Relaxed surfaces of K3Ag3As2 (R-3m)

Miller indices refer to the conventional cell with roughly a = 6.0 Å, c = 20.3 Å. A slab's termination, or an adsorbate's site, needn't be the most stable one. Unless it was free, the lattice is the bulk crystal's, which may come from another functional.

A (0001) slab (12 Ag, 8 As and 12 K atoms), relaxed in r2SCAN+rVV10:
32
Lattice="5.9102 0 0 0 10.2368 0 0 0 29.77" pbc="T T F"
K 0 10.219 8.436
K 0 6.574 9.188
K 2.955 1.984 9.309
As 2.955 8.654 9.362
As 0 3.306 9.479
Ag 2.955 6.855 11.228
Ag 1.47 4.261 11.348
Ag 4.44 4.261 11.348
Ag 0 1.695 11.443
Ag 1.498 9.382 11.357
Ag 4.412 9.382 11.357
As 2.955 5.196 13.187
K 2.955 1.714 13.254
K 0 6.817 13.273
As 0 10.169 13.276
K 0 3.422 14.901
K 2.955 8.521 14.869
As 2.955 1.774 16.494
K 2.955 5.126 16.497
K 0 10.229 16.516
As 0 6.747 16.583
Ag 2.955 0.011 18.327
Ag 1.457 2.56 18.413
Ag 4.454 2.56 18.413
Ag 1.485 7.682 18.422
Ag 4.425 7.682 18.422
Ag 0 5.088 18.542
As 2.955 8.637 20.291
As 0 3.289 20.408
K 0 9.959 20.461
K 2.955 5.369 20.582
K 2.955 1.724 21.334

A (0001) slab (18 Ag, 12 As and 18 K atoms), relaxed in r2SCAN+rVV10 with the first 18 atoms held:
48
Lattice="5.9102 0 0 0 10.2368 0 0 0 36.8749" pbc="T T F"
K 0 3.412 14.885
K 2.955 8.531 14.885
K 0 0 16.496
As 2.955 1.706 16.539
K 2.955 5.118 16.496
As 0 6.825 16.539
Ag 2.955 0 18.437
Ag 1.478 2.559 18.437
Ag 4.433 2.559 18.437
Ag 0 5.118 18.437
Ag 1.478 7.678 18.437
Ag 4.433 7.678 18.437
As 0 3.412 20.336
As 2.955 8.531 20.336
K 0 0 20.379
K 2.955 5.118 20.379
K 2.955 1.706 21.99
K 0 6.825 21.99
K 0 10.22 8.433
K 0 6.572 9.186
K 2.955 1.983 9.31
As 2.955 8.651 9.361
As 0 3.308 9.475
Ag 2.955 6.853 11.227
Ag 1.47 4.259 11.347
Ag 4.44 4.259 11.347
Ag 0 1.697 11.44
Ag 1.5 9.385 11.354
Ag 4.411 9.385 11.354
As 2.955 5.191 13.188
K 2.955 1.711 13.267
K 0 6.821 13.259
As 0 10.174 13.269
As 0 0.063 23.606
K 0 3.416 23.616
K 2.955 8.526 23.608
As 2.955 5.046 23.687
Ag 0 8.54 25.435
Ag 1.5 0.852 25.521
Ag 4.411 0.852 25.521
Ag 1.47 5.978 25.528
Ag 4.44 5.978 25.528
Ag 2.955 3.383 25.648
As 0 6.929 27.4
As 2.955 1.586 27.514
K 2.955 8.254 27.565
K 0 3.664 27.688
K 0 0.016 28.442
